Relaxed structures: Hf3Tl on amorphous SiO2

The learned potential PET-MAD made the oxide and the electrode by melting and quenching. DFT then relaxed the atoms toward forces of 0.1 eV/Å.

A periodic stack of oxide and electrode (Hf38O68Si34Tl13), relaxed in r2SCAN:
153
Lattice="10.5 0 0 0 10.5 0 0 0 26.2315" pbc="T T T"
O 3.96 7.831 0.148
O 5.143 10.326 0.089
O 4.26 2.294 0.152
O 8.577 3.398 0.217
O 1.941 5.876 0.168
Si 2.368 7.453 0.238
O 6.574 8.111 0.366
O 9.012 9.22 0.544
Si 5.129 8.82 0.695
Si 2.9 2.819 0.833
O 6.717 1.659 1.112
Si 7.952 8.212 1.224
Si 8.098 2.449 1.461
O 8.739 6.786 1.503
O 1.8 8.296 1.503
O 2.193 1.637 1.663
O 3.256 4.029 1.847
O 9.194 1.349 1.965
O 4.968 8.955 2.304
O 7.724 3.434 2.697
O 7.484 8.634 2.72
O 0.131 9.69 2.921
Si 1.645 9.035 2.962
Si 8.94 6.393 3.051
Si 9.883 0.612 3.267
Si 2.124 1.401 3.271
Si 3.66 3.963 3.411
O 2.565 10.328 3.393
O 5.26 3.911 3.498
Si 6.038 8.742 3.502
O 9.925 5.156 3.585
O 0.596 1.568 3.788
O 7.494 6.119 3.772
Si 6.673 3.3 3.922
O 3.026 2.559 3.986
O 2.133 7.851 3.975
O 3.197 5.346 4.099
O 9.745 7.44 4.072
O 8.777 0.446 4.436
O 6.511 1.801 4.397
O 5.424 7.615 4.476
O 6.306 9.892 4.557
Si 10.236 6.112 4.927
Si 2.594 6.608 4.9
Si 7.277 0.551 5.057
O 7.214 4.041 5.263
Si 7.484 5.611 5.313
O 1.193 6.038 5.551
O 8.982 5.862 5.995
O 3.627 7.067 6.101
Si 5.329 7.648 6.166
O 6.494 6.368 6.36
O 7.237 0.577 6.676
Tl 0.909 9.727 6.843
Hf 3.273 8.308 7.959
Tl 3.429 0.908 8.101
Hf 7.674 1.919 8.146
Hf 8.011 6.537 8.208
Tl 5.192 3.824 8.255
Hf 6.25 9.51 8.346
Tl 9.777 4.092 8.497
Tl 0.778 6.867 8.452
Hf 0.25 1.383 8.734
Hf 9.312 9.027 8.887
Hf 2.245 4.201 9.5
Hf 4.972 6.562 9.56
Hf 5.557 1.696 10.369
Hf 7.369 4.494 10.421
Hf 8.183 0.492 10.743
Hf 4.221 9.29 10.739
Hf 0.915 9.749 10.695
Hf 2.421 1.601 10.815
Hf 7.31 7.785 10.813
Hf 9.828 6.207 10.927
Hf 2.387 6.885 11.047
Hf 10.225 2.97 11.304
Hf 4.617 4.338 11.472
Hf 2.017 4.08 12.654
Hf 4.864 7.082 12.693
Hf 9.347 8.899 12.763
Hf 7.251 2.726 12.868
Hf 6.305 9.916 12.931
Tl 4.078 1.478 13.143
Hf 2.492 9.174 13.244
Hf 0.837 1.143 13.406
Hf 7.809 6.033 13.352
Tl 0.635 6.765 13.755
Hf 10.007 3.976 14.167
Hf 8.518 0.781 14.449
Hf 5.23 3.986 14.404
Hf 3.109 5.85 15.057
Tl 4.6 8.559 15.335
Hf 7.639 8.71 15.313
Hf 2.67 2.887 15.458
Hf 0.098 9.4 15.548
Hf 5.645 1.286 15.683
Hf 9.197 6.34 16.034
Hf 7.768 3.43 16.09
Tl 6.208 6.222 16.279
Tl 2.765 0.09 16.449
Tl 0.045 1.853 16.59
Hf 4.779 3.886 17.183
Tl 1.035 4.869 17.158
Tl 7.865 0.487 17.401
O 4.802 4.473 20.025
O 3.462 9.66 20.004
O 3.511 1.998 20.122
O 5.097 7.294 20.209
O 8.064 0.357 20.323
O 10.12 9.061 20.565
O 5.998 2.22 20.678
Si 4.669 8.801 20.714
O 5.795 9.983 20.737
Si 3.11 0.568 20.796
Si 4.587 3.017 20.816
O 1.513 0.53 21.011
Si 5.046 5.84 20.98
Si 6.681 0.812 21.06
Si 8.788 9.741 21.255
Si 0.553 9.909 21.639
O 6.357 5.463 21.922
O 7.712 8.737 21.948
O 3.763 5.868 21.982
O 3.909 0.571 22.247
O 4.184 8.53 22.248
O 4.061 3.36 22.319
O 9.726 0.055 22.359
O 7.189 1.026 22.592
O 1.331 8.995 22.709
Si 3.748 4.739 23.157
Si 4.279 9.814 23.24
Si 7.084 8.629 23.463
Si 6.439 5.635 23.58
O 6.404 7.224 23.761
O 5.832 9.678 23.77
O 8.607 2.871 23.868
O 2.349 4.814 23.947
Si 7.612 1.602 24.036
O 5.041 4.993 24.132
O 8.437 8.727 24.346
Si 1.594 9.258 24.285
O 7.715 5.123 24.449
O 3.102 9.901 24.369
O 6.204 1.877 24.8
O 0.319 10.03 24.947
Si 8.846 4.049 24.968
O 10.347 4.713 24.977
O 8.422 0.651 25.065
O 1.672 7.88 25.076
Si 1.455 4.738 25.317
Si 9.238 9.789 25.268
O 1.832 3.313 25.97
Si 5.58 1.392 26.222

A periodic stack of oxide and electrode (Hf38O68Si34Tl13), relaxed in r2SCAN:
153
Lattice="10.5 0 0 0 10.5 0 0 0 27.1537" pbc="T T T"
O 1.508 6.002 0.154
O 2.974 3.817 0.499
O 5.653 8.891 0.721
Si 7.078 8.148 0.795
O 8.248 9.226 1.085
O 10.401 7.837 1.181
Si 4.554 9.978 1.166
Si 0.785 6.524 1.51
O 3.342 9.136 1.835
O 2.031 1.647 1.884
Si 9.635 9.075 1.91
O 10.444 10.477 1.9
Si 2.825 3.085 1.957
O 7.001 7.007 1.977
O 5.291 0.59 2.071
O 10.39 5.298 2.115
O 1.875 7.031 2.609
Si 0.678 1.186 2.689
O 4.235 2.844 2.69
O 4.477 6.902 2.747
O 10.307 2.577 2.794
O 1.972 4.038 2.945
Si 3.197 7.899 2.862
Si 0.361 4.091 3.121
Si 5.972 7.312 3.191
Si 5.022 1.574 3.321
O 9.291 8.685 3.428
O 6.117 8.94 3.541
O 6.354 2.18 4.009
O 1.039 0.612 4.178
O 3.187 8.606 4.313
O 4.14 0.711 4.397
O 10.49 4.497 4.621
O 7.899 4.282 4.672
O 6.266 6.944 4.775
Si 9.282 8.325 4.997
O 9.244 6.719 5.129
Si 6.394 8.579 5.138
Si 7.15 2.928 5.213
Si 3.8 9.831 5.173
Si 9.168 5.103 5.342
O 7.884 8.911 5.648
O 0.077 9.074 5.639
Si 0.945 10.464 5.665
O 5.163 9.301 5.928
O 8.108 1.906 6.077
O 2.532 10.127 6.199
O 6.249 3.239 6.561
O 0.418 0.969 6.771
O 9.19 4.799 6.905
Si 7.351 2.309 7.58
Tl 2.239 6.903 7.57
Tl 4.612 4.744 7.987
Hf 2.765 9.667 8.615
Hf 0.171 1.348 8.691
Tl 1.744 4.23 8.842
Hf 8.966 4.416 8.806
Tl 5.229 1.004 8.922
Tl 5.199 8.046 9.123
Tl 9.141 9.497 9.263
Tl 7.74 6.928 9.847
Hf 0.181 6.673 10.044
Hf 7.903 2.052 10.166
Hf 2.72 1.684 10.333
Hf 5.89 4.611 10.668
Hf 2.981 7.135 10.857
Hf 0.178 3.197 11.106
Hf 1.129 9.54 11.063
Tl 6.883 9.986 11.155
Hf 3.903 9.723 11.721
Hf 3.11 4.36 11.975
Hf 8.521 4.986 12.073
Hf 5.239 2.025 12.18
Hf 9.184 8.263 12.431
Hf 6.128 7.354 12.452
Hf 9.734 0.732 12.626
Hf 0.793 6.125 12.841
Hf 2.436 1.571 13.278
Hf 7.764 2.55 13.736
Hf 5.649 4.656 13.667
Hf 3.512 7.01 13.826
Hf 6.986 10.172 14.009
Hf 0.14 3.369 14.234
Hf 1.13 9.21 14.321
Hf 2.84 4.162 14.923
Hf 4.089 9.809 14.938
Hf 5.169 2.063 15.305
Hf 8.251 4.977 15.296
Hf 6.04 7.443 15.511
Hf 8.863 8.389 15.478
Hf 9.561 0.788 15.7
Hf 0.591 6.329 15.751
Hf 1.93 1.382 16.189
Tl 5.375 4.932 16.828
Hf 3.224 7.465 16.753
Hf 6.605 10.14 16.84
Tl 7.474 2.562 17.218
Hf 0.614 9.131 17.243
Hf 10.275 3.491 17.298
Tl 2.509 4.579 17.799
Tl 9.025 6.615 17.902
Tl 3.796 10.158 17.935
O 0.099 3.173 19.58
O 2.457 2.218 20.506
O 0.403 0.55 20.735
O 4.965 1.024 20.707
Si 0.863 2.098 20.675
O 6.032 5.757 20.727
O 8.504 4.289 20.797
O 0.123 8.302 20.846
Si 10.103 4.155 20.885
Si 3.903 2.197 21.22
O 4.556 3.653 21.238
O 0.237 5.618 21.224
Si 7.506 5.439 21.394
O 8.42 6.768 21.512
Si 10.027 7.017 21.677
Si 0.306 9.719 21.675
O 0.275 3.044 21.89
Si 5.286 4.901 21.949
Si 4.931 0.347 22.214
O 4.26 9.378 22.343
O 1.632 9.591 22.596
O 9.439 9.789 22.573
O 3.828 1.505 22.715
O 6.761 4.712 22.695
O 6.322 0.439 23.033
O 4.221 5.52 22.971
O 10.208 7.437 23.266
Si 2.988 9.117 23.348
O 2.921 7.572 23.817
Si 9.277 8.693 23.793
O 7.815 8.031 23.998
O 0.08 1.638 24.225
Si 3.936 6.398 24.307
Si 6.468 0.522 24.661
O 3.271 9.991 24.661
O 5.351 7.076 24.754
O 7.957 1.069 25.047
Si 6.637 7.987 25.118
O 9.71 9.614 25.078
Si 9.559 0.754 25.207
O 5.181 1.368 25.193
O 6.224 9.544 25.274
O 2.491 1.778 25.537
Si 0.942 2.226 25.532
O 3.259 5.45 25.454
Si 3.714 0.734 25.588
O 1.082 3.831 25.806
O 10.354 1.407 26.52
Si 2.227 4.768 26.539
O 7.278 7.448 26.504
O 3.861 0.201 27.08

A periodic stack of oxide and electrode (Hf38O68Si34Tl13), relaxed in r2SCAN:
153
Lattice="10.5 0 0 0 10.5 0 0 0 27.1473" pbc="T T T"
Si 3.027 5.977 0.191
O 0.691 2.664 0.438
Si 1.685 10.167 0.408
O 1.452 6.13 0.596
Si 0.401 7.374 0.611
O 1.246 8.708 0.872
O 3.857 5.136 1.329
Si 3.991 3.505 1.446
O 6.278 8.914 1.488
O 1.75 0.626 1.704
O 9.824 7.345 1.803
Si 1.307 2.176 1.869
O 5.288 2.913 2.214
O 2.642 3.017 2.202
O 7.03 0.818 2.392
Si 6.855 9.72 2.777
Si 6.409 2.151 3.103
O 0.215 2.318 3.055
O 8.317 9.088 3.194
Si 9.455 7.917 3.263
O 7.429 3.335 3.588
O 8.867 6.619 4.016
O 5.714 9.598 3.961
O 0.34 8.315 4.086
O 5.899 1.554 4.523
O 0.09 4.521 4.465
Si 0.079 2.891 4.569
O 3.498 0.711 4.755
O 3.839 3.352 4.784
O 4.934 5.877 4.917
Si 5.075 0.227 4.972
Si 9.613 5.669 5.086
O 2.435 6.74 5.091
Si 7.802 3.523 5.177
O 9.13 2.514 5.289
O 1.402 2.347 5.36
Si 1.092 7.663 5.39
Si 3.004 2.1 5.468
Si 4.896 4.332 5.508
O 8.387 4.907 5.782
O 6.302 3.651 5.903
Si 3.768 6.435 5.954
O 0.009 6.625 6.036
O 1.594 8.751 6.459
O 5.2 10.375 6.532
O 3.938 4.935 6.787
O 3.498 2.09 7.04
O 3.92 7.578 7.095
Si 2.629 8.664 7.778
Hf 4.273 0.465 8.227
Hf 3.856 3.687 8.594
Tl 6.709 4.96 9.122
Tl 9.632 6.952 9.099
Tl 7.144 9.719 9.328
Tl 1.239 2.821 9.372
Hf 4.501 7.416 9.541
Tl 9.263 1.268 9.606
Hf 1.862 5.971 9.813
Hf 6.245 2.143 10.088
Hf 9.278 4.173 10.222
Hf 2.27 9.18 10.277
Hf 3.489 1.878 11.033
Hf 7.321 7.175 11.053
Hf 9.803 9.181 11.167
Hf 4.674 4.89 11.274
Hf 5.296 9.759 11.575
Hf 0.852 0.954 12.037
Hf 1.919 4.164 12.197
Hf 10.229 6.316 12.228
Hf 7.904 1.121 12.396
Hf 2.982 7.105 12.366
Hf 7.236 4.431 12.643
Hf 5.256 2.149 13.238
Tl 9.91 3.389 13.471
Hf 8.377 8.568 13.582
Hf 5.902 7.013 13.664
Tl 3.41 10.246 13.834
Hf 0.818 8.668 14.003
Hf 4.117 4.64 14.448
Hf 2.121 2.449 14.778
Hf 6.472 10.427 14.776
Hf 9.672 0.603 14.853
Hf 1.272 5.552 14.851
Hf 8.666 5.964 15.008
Hf 7.539 2.681 15.216
Hf 3.693 7.518 15.392
Hf 4.83 2.232 16.314
Hf 9.556 8.607 16.426
Hf 6.207 5.012 16.523
Hf 6.79 7.961 16.476
Hf 1.66 10.388 16.478
Hf 10.42 2.492 17.084
Hf 2.755 4.391 17.129
Hf 7.879 0.513 17.386
Tl 4.617 9.862 17.353
Tl 1.455 7.394 17.489
Tl 9.287 5.257 17.746
Tl 4.474 6.739 18.317
Tl 2.738 1.769 18.518
O 9.282 1.547 18.635
Tl 5.988 3.432 18.99
Si 9.585 1.586 20.251
O 10.252 3.052 20.507
O 0.1 0.385 20.689
O 8.181 1.477 21.03
O 0.426 8.151 20.96
O 5.664 0.741 21.246
Si 6.644 2.076 21.206
O 0.906 5.429 21.163
Si 0.208 4.035 21.686
Si 0.21 9.607 21.693
Si 0.944 6.9 21.877
O 2.431 7.311 22.402
O 4.105 9.379 22.367
O 9.275 9.552 22.405
O 1.221 3.193 22.647
Si 5.33 10.4 22.592
O 9.458 4.485 22.656
O 1.478 9.725 22.735
O 6.625 2.667 22.763
O 6.674 9.599 23.021
Si 2.778 8.767 23.061
O 10.457 6.824 23.179
Si 8.193 9.609 23.573
O 4.913 0.978 23.75
Si 9.874 5.482 23.887
Si 5.805 2.302 24.114
Si 1.144 3.278 24.265
O 8.478 0.437 24.445
O 8.372 8.334 24.515
O 4.965 3.595 24.605
O 3.088 8.572 24.647
O 0.618 4.768 24.658
O 0.104 2.249 24.921
O 2.549 2.888 24.907
O 8.68 5.824 24.918
O 6.636 1.917 25.453
Si 3.74 3.662 25.647
Si 8.631 7.27 25.671
Si 7.841 0.938 25.846
O 3.259 5.172 25.948
O 5.367 8.947 26.041
Si 3.772 8.741 26.106
Si 10.461 1.758 26.445
O 10.082 7.455 26.37
O 0.578 0.262 26.537
O 8.884 1.772 26.745
O 7.515 10.138 26.735
O 7.444 7.462 26.758
O 3.12 10.035 26.829
O 4.053 2.94 27.069
O 3.596 7.452 27.07
Si 6.624 8.841 27.053

A periodic stack of oxide and electrode (Hf38O68Si34Tl13), relaxed in r2SCAN:
153
Lattice="10.5 0 0 0 10.5 0 0 0 26.5927" pbc="T T T"
O 3.897 9.423 0.027
Si 7.806 4.68 0.129
O 6.489 5.6 0.297
O 0.451 3.387 0.573
Si 5.012 6.091 0.734
O 9.113 5.334 0.817
O 7.569 3.278 0.919
O 9.218 10.06 0.923
O 2.961 2.882 1.105
O 1.15 5.858 1.191
Si 0.001 4.726 1.369
O 5.008 7.522 1.508
Si 3.898 8.707 1.49
O 4.339 5.029 1.753
O 2.438 8.105 1.82
O 5.339 2.619 2.079
O 10.295 7.902 2.103
Si 3.994 3.51 2.164
Si 1.229 7.13 2.195
Si 6.873 3.016 2.344
Si 9.676 9.38 2.301
O 4.235 9.822 2.596
O 10.386 4.439 2.974
O 0.383 10.162 3.057
O 7.677 1.852 3.159
O 8.354 9.518 3.229
O 6.892 4.338 3.317
O 7.677 7.041 3.628
O 3.391 3.482 3.669
O 1.405 6.473 3.683
O 1.385 1.873 3.851
Si 4.675 10.056 4.122
Si 7.468 8.577 4.174
Si 0.529 0.611 4.332
O 5.04 1.127 4.324
Si 0.5 5.245 4.261
O 5.991 9.149 4.401
Si 8.263 1.838 4.671
Si 2.303 2.896 4.713
O 9.576 1.012 4.866
Si 7.038 4.248 4.937
O 9.784 5.921 5.092
Si 8.346 6.635 5.097
O 8.396 3.362 5.187
O 1.349 4.168 5.166
O 3.476 9.84 5.169
O 5.761 3.412 5.486
Si 5.653 1.809 5.634
O 8.228 8.194 5.619
O 1.099 0.01 5.741
O 7.191 1.169 5.72
O 7.253 5.616 5.734
O 2.877 1.969 5.952
Si 2.672 0.169 6.385
Tl 3.53 6.554 6.715
O 5.181 1.37 7.092
Hf 0.111 0.016 7.939
Tl 0.616 7.473 8.007
Hf 6.943 0.78 8.15
Tl 5.488 8.139 8.287
Hf 1.782 4.696 8.352
Hf 3.676 2.034 8.45
Hf 9.522 3.071 8.986
Hf 2.975 9.826 9.011
Hf 4.783 4.771 9.1
Hf 8.283 8.321 9.482
Tl 7.696 5.334 9.607
Hf 2.833 6.891 10.098
Hf 8.854 0.641 10.306
Hf 1.256 1.486 10.315
Hf 6.71 2.647 10.571
Hf 0.476 9.006 10.595
Hf 5.955 10.065 10.624
Hf 0.134 5.713 10.84
Hf 2.667 4.011 11.01
Hf 5.616 7.166 11.26
Hf 3.984 1.449 11.53
Hf 9.592 3.004 12.254
Hf 7.915 8.748 12.422
Hf 2.781 9.281 12.38
Hf 5.288 4.379 12.555
Hf 8.235 5.796 12.648
Hf 2.976 6.343 12.932
Hf 0.151 0.183 13.129
Hf 7.478 1.199 13.33
Hf 0.274 7.754 13.321
Hf 1.898 2.705 13.519
Hf 5.331 9.634 13.624
Hf 0.302 5.047 14.122
Hf 5.861 6.681 14.188
Tl 4.802 2.134 14.581
Hf 7.379 4.003 14.81
Hf 2.43 0.361 15.216
Hf 9.946 1.874 15.283
Hf 3.729 4.814 15.315
Hf 2.804 7.94 15.26
Hf 7.874 9.403 15.371
Hf 8.808 6.674 15.567
Tl 0.145 9.305 16.218
Tl 6.951 1.47 16.558
Tl 1.808 3.082 16.793
Tl 5.082 9.518 16.753
Tl 9.426 4.171 17.144
Tl 1.07 6.263 17.109
Tl 5.915 6.638 17.087
Tl 2.664 8.68 18.679
O 5.397 4.771 19.566
O 3.078 3.052 20.529
O 7.959 3.974 20.507
O 0.299 4.089 20.633
Si 4.189 4.3 20.631
Si 6.549 4.774 20.796
O 2.904 5.347 20.867
O 9.568 1.858 21.146
Si 1.871 4.058 21.128
O 0.443 9.956 21.137
Si 9.366 3.475 21.211
O 6.917 6.274 21.317
O 9.027 7.858 21.369
O 5.381 4.12 21.795
Si 10.283 0.714 22.021
Si 10.084 8.87 22.045
Si 7.828 7.206 22.274
O 1.714 3.76 22.716
O 9.113 3.829 22.767
O 9.298 10.137 22.799
O 7.092 8.448 23.02
O 0.778 1.34 23.145
O 0.465 8.011 23.107
O 8.473 6.302 23.445
O 2.716 5.859 23.698
Si 1.672 4.676 24.029
Si 9.102 4.912 23.958
O 3.724 8.161 24.25
O 5.364 10.188 24.272
O 0.148 5.126 24.376
Si 6.735 9.25 24.379
O 1.562 9.821 24.631
Si 0.966 0.812 24.676
Si 0.769 8.409 24.659
Si 3.08 6.844 24.904
O 8.177 4.39 25.175
Si 4.622 9.076 25.219
O 7.79 10.125 25.195
O 10.026 0.816 25.399
O 2.278 4.08 25.395
O 1.639 7.338 25.482
O 6.029 8.229 25.465
O 9.884 8.621 25.456
O 1.92 1.634 25.659
Si 9.211 10.028 25.908
O 4.034 6.234 26.041
Si 1.891 2.994 26.514

A periodic stack of oxide and electrode (Hf38O68Si34Tl13), relaxed in r2SCAN:
153
Lattice="10.5 0 0 0 10.5 0 0 0 26.1215" pbc="T T T"
Si 0.272 0.588 0.146
Si 0.316 6.239 0.521
O 0.976 1.992 0.662
Si 10.485 3.292 0.809
O 6.956 10.109 0.915
O 0.41 4.781 1.241
O 4.482 8.29 1.153
O 0.504 9.95 1.276
Si 5.12 5.28 1.474
O 6.402 6.338 1.648
O 0.048 7.375 1.648
O 9.342 2.838 1.887
O 3.733 5.991 1.941
Si 0.722 8.699 2.306
Si 3.723 7.582 2.39
Si 7.185 10.208 2.51
O 2.267 8.265 2.565
O 5.725 4.322 2.687
O 8.7 0.214 2.782
O 8.398 4.991 2.914
Si 6.886 5.474 2.965
O 6.138 0.782 3.144
Si 9.094 3.605 3.292
O 6.974 8.796 3.275
O 4.576 7.775 3.747
O 0.047 9.186 3.717
O 0.05 3.883 3.947
Si 9.762 0.093 4.008
O 0.417 1.272 4.055
O 6.716 6.339 4.292
Si 6.124 7.845 4.281
O 4.167 2.031 4.432
O 8.253 2.779 4.411
Si 5.434 1.03 4.567
Si 0.5 2.664 4.9
O 4.851 10.183 5.23
O 8.897 0.361 5.373
O 1.911 3.128 5.509
O 6.507 1.602 5.709
Si 8.428 1.896 5.832
Si 3.382 2.474 5.78
O 6.304 8.257 5.826
O 10.019 2.568 6.211
O 4.209 3.638 6.497
Si 5.286 9.31 6.571
O 3.039 1.186 6.712
O 7.932 2.06 7.432
Tl 10.463 6.462 7.546
O 6.195 10.301 7.548
Si 6.35 1.454 7.553
Tl 3.67 7.604 7.789
Hf 0.998 3.681 7.997
Hf 4.612 3.504 8.424
Hf 2.593 0.643 8.54
Tl 6.137 5.936 9.432
Tl 0.752 8.688 9.453
Tl 0.001 1.567 9.827
Hf 7.936 3.24 9.845
Hf 2.764 5.822 9.93
Tl 8.038 0.198 10.32
Hf 5.102 1.137 10.297
Tl 8.352 7.601 10.28
Hf 2.499 2.896 10.408
Hf 10.491 4.994 10.562
Tl 3.695 9.062 10.553
Hf 5.285 3.887 11.333
Hf 4.784 6.704 12.2
Hf 1.696 7.649 12.228
Hf 1.493 0.316 12.277
Tl 6.573 9.326 12.495
Hf 7.933 4.842 12.623
Hf 10.111 2.76 12.663
Hf 2.131 4.7 12.726
Hf 6.774 2.01 12.856
Tl 3.748 2.084 13.274
Tl 9.338 7.497 13.28
Hf 3.885 9.415 13.584
Hf 9.14 0.049 13.767
Hf 5.645 4.601 14.386
Hf 3.356 6.578 14.729
Hf 6.502 7.363 14.807
Hf 10.272 5.072 14.933
Hf 8.403 2.725 15.101
Hf 1.156 8.956 15.079
Hf 0.748 1.473 15.29
Hf 6.454 0.142 15.376
Hf 2.436 3.94 15.752
Hf 3.475 0.759 16.039
Hf 5.3 2.806 16.365
Tl 9.351 7.581 16.571
Hf 3.949 8.605 16.565
Hf 9.193 0.05 16.856
Hf 7.718 5.063 17
Hf 4.753 5.678 17.235
Hf 1.594 6.503 17.199
Si 7.472 1.934 17.58
Hf 10.094 3.129 17.7
Tl 6.739 8.461 17.759
Hf 1.569 10.039 17.821
Hf 2.822 2.625 18.17
Hf 5.342 0.523 18.274
O 6.335 5.414 18.697
O 8.594 4.392 18.937
O 1.167 6.769 19.076
O 1.011 2.732 19.338
Si 7.39 5.027 19.89
Si 1.389 6.878 20.645
O 1.881 0.621 20.686
O 7.974 6.329 20.682
Si 0.917 1.99 20.782
O 8.989 8.804 20.822
O 9.929 1.274 20.918
O 1.998 8.401 20.908
O 6.602 4.109 20.996
O 2.358 5.637 21.077
O 10.497 6.705 21.439
Si 8.987 7.293 21.502
Si 9.371 10.281 21.469
Si 1.721 9.804 21.669
O 1.504 3.127 21.853
O 4.054 3.781 21.914
O 7.946 0.136 22.123
Si 2.555 4.409 22.128
Si 5.655 3.566 22.204
O 0.211 9.837 22.29
O 6.038 1.984 22.448
O 2.662 10.042 22.952
Si 7.29 1.202 23.129
O 8.598 7.246 23.082
O 8.471 2.247 23.543
O 5.944 4.328 23.59
O 2.374 5.192 23.575
O 1.654 7.893 23.952
Si 2.034 9.458 24.338
O 6.943 0.43 24.509
Si 2.419 6.538 24.509
Si 8.449 7.055 24.691
O 3.942 6.997 24.857
O 0.882 10.44 24.906
O 7.279 5.975 25.018
O 5.719 8.81 25.048
Si 8.68 2.472 25.133
Si 6.473 4.571 25.09
O 8.227 8.568 25.271
O 9.887 3.5 25.427
O 9.75 6.451 25.446
O 3.18 9.456 25.455
Si 7.023 9.634 25.498
O 7.333 3.274 25.616
Si 4.34 8.354 25.677
O 9.232 1.07 25.853
O 1.77 6.304 25.956
O 5.189 4.67 26.106

A periodic stack of oxide and electrode (Hf38O68Si34Tl13), relaxed in r2SCAN:
153
Lattice="10.5 0 0 0 10.5 0 0 0 25.2298" pbc="T T T"
Si 6.708 10.127 0.007
Si 6.563 4.909 0.395
O 8.989 2.737 0.54
Si 3.767 5.955 0.455
Si 4.024 0.231 0.907
O 2.898 4.635 0.871
O 5.278 5.694 0.909
O 5.377 9.802 0.875
O 7.948 10.134 1.036
Si 0.261 7.201 1.061
O 9.145 7.389 1.14
O 0.553 5.615 1.212
O 3.252 7.199 1.306
O 2.762 9.806 1.278
O 0.887 2.964 1.516
O 7.685 5.15 1.548
Si 1.538 4.452 1.741
Si 9.86 2.518 1.883
O 4.144 1.401 2.017
Si 2.615 8.431 2.099
Si 8.299 6.494 2.196
O 1.03 8.072 2.208
O 9.698 0.974 2.436
Si 8.212 0.258 2.506
O 7.255 1.541 2.712
O 7.091 7.328 2.879
O 9.306 3.581 2.984
O 5.465 3.332 3.349
O 9.448 6.23 3.32
O 1.73 4.569 3.359
Si 4.333 2.095 3.472
O 3.448 8.637 3.456
O 7.846 9.69 3.69
Si 6.613 2.301 3.985
O 2.883 2.372 4.113
Si 7.173 8.271 4.201
O 5.386 1.288 4.5
Si 1.799 3.504 4.601
Si 9.323 3.543 4.597
O 7.867 2.817 4.932
O 0.282 2.875 4.892
Si 9.624 6.576 4.88
Si 3.988 8.079 4.875
O 5.652 8.296 4.855
O 3.381 6.575 5.205
O 8.34 7.58 5.176
O 0.582 7.082 5.363
O 9.312 4.995 5.48
O 2.252 4.144 5.977
O 2.954 8.712 6.02
Si 2.096 7.178 6.255
Tl 5.832 4.758 6.412
Tl 2.173 0.778 7.045
Hf 2.812 4.554 7.82
Hf 8.997 5.132 7.887
Tl 7.092 0.264 7.964
Tl 7.462 7.838 7.982
Hf 5.326 2.618 8.546
Tl 9.773 1.602 8.608
Tl 4.154 7.633 9.02
Hf 6.119 5.49 9.199
Hf 1.135 6.869 9.23
Hf 2.671 2.193 9.854
Hf 9.419 9.175 9.907
Hf 0.507 4.066 9.955
Tl 1.805 9.726 10.021
Hf 4.754 10.397 10.111
Hf 7.912 3.412 10.177
Hf 8.827 6.2 10.503
Hf 3.238 5.076 10.889
Hf 7.506 0.656 11.184
Tl 6.663 8.097 11.35
Hf 5.066 2.566 11.456
Hf 10.375 1.275 11.68
Hf 3.536 7.907 12.084
Hf 6.5 5.102 12.213
Hf 0.667 6.13 12.167
Hf 2.981 0.622 12.536
Hf 1.637 3.37 12.778
Hf 0.59 8.99 12.763
Hf 9.245 3.878 13.082
Hf 5.604 10.008 13.316
Hf 8.565 7.043 13.741
Hf 6.825 2.08 13.768
Hf 4.269 4.322 13.895
Hf 8.652 10.205 13.919
Hf 5.368 7.093 14.386
Hf 2.226 6.372 14.54
Hf 0.811 1.059 14.566
Hf 2.911 9.164 14.7
Hf 4.122 1.464 15.242
Hf 7.101 4.841 15.201
Hf 10.01 5.414 15.739
Hf 10.422 8.558 15.689
Tl 8.966 2.403 15.92
Tl 2.033 3.538 16.022
Hf 6.725 0.07 16.176
Hf 7.64 7.369 16.543
Hf 4.349 5.553 16.705
Tl 5.863 2.936 17.092
Tl 4.711 8.697 17.104
Tl 1.709 6.884 17.531
O 7.495 9.969 19.467
O 9.399 1.306 19.747
O 1.769 1.604 19.921
O 6.671 7.093 19.924
O 4.405 2.334 20.208
Si 7.941 0.845 20.333
O 6.967 2.139 20.251
Si 7.027 8.635 20.358
O 1.329 5.469 20.487
Si 0.254 1.666 20.559
O 5.818 4.574 20.625
Si 3.037 1.894 20.94
Si 5.731 2.962 20.915
O 0.068 3.174 21.194
Si 6.476 5.965 21.167
O 8.204 8.439 21.52
O 6.006 9.33 21.465
Si 1.29 4.184 21.559
O 0.326 0.515 21.674
O 3.096 7.054 21.675
O 2.576 3.226 21.761
O 7.901 5.516 21.822
Si 1.595 6.5 21.762
O 7.957 0.454 21.939
O 3.366 0.666 21.951
O 0.658 7.753 22.149
O 5.562 6.743 22.27
Si 7.358 9.512 22.448
O 5.58 2.728 22.537
O 1.349 5.244 22.819
Si 4.158 7.317 22.866
Si 0.275 0.314 23.251
Si 8.468 5.593 23.348
O 3.991 8.893 23.308
O 7.958 2.691 23.356
Si 3.258 10.356 23.351
Si 10.337 8.025 23.528
O 9.112 7.022 23.596
O 9.78 9.566 23.589
O 1.691 10.22 23.715
O 9.572 4.464 23.799
O 10.412 1.762 23.886
Si 6.454 2.483 23.882
O 7.052 9.145 23.984
O 3.765 6.367 24.123
Si 9.305 2.909 24.193
O 7.16 5.545 24.277
O 6.427 1.002 24.471
O 3.815 0.743 24.606
O 0.752 7.73 24.837
O 6.114 3.418 25.167
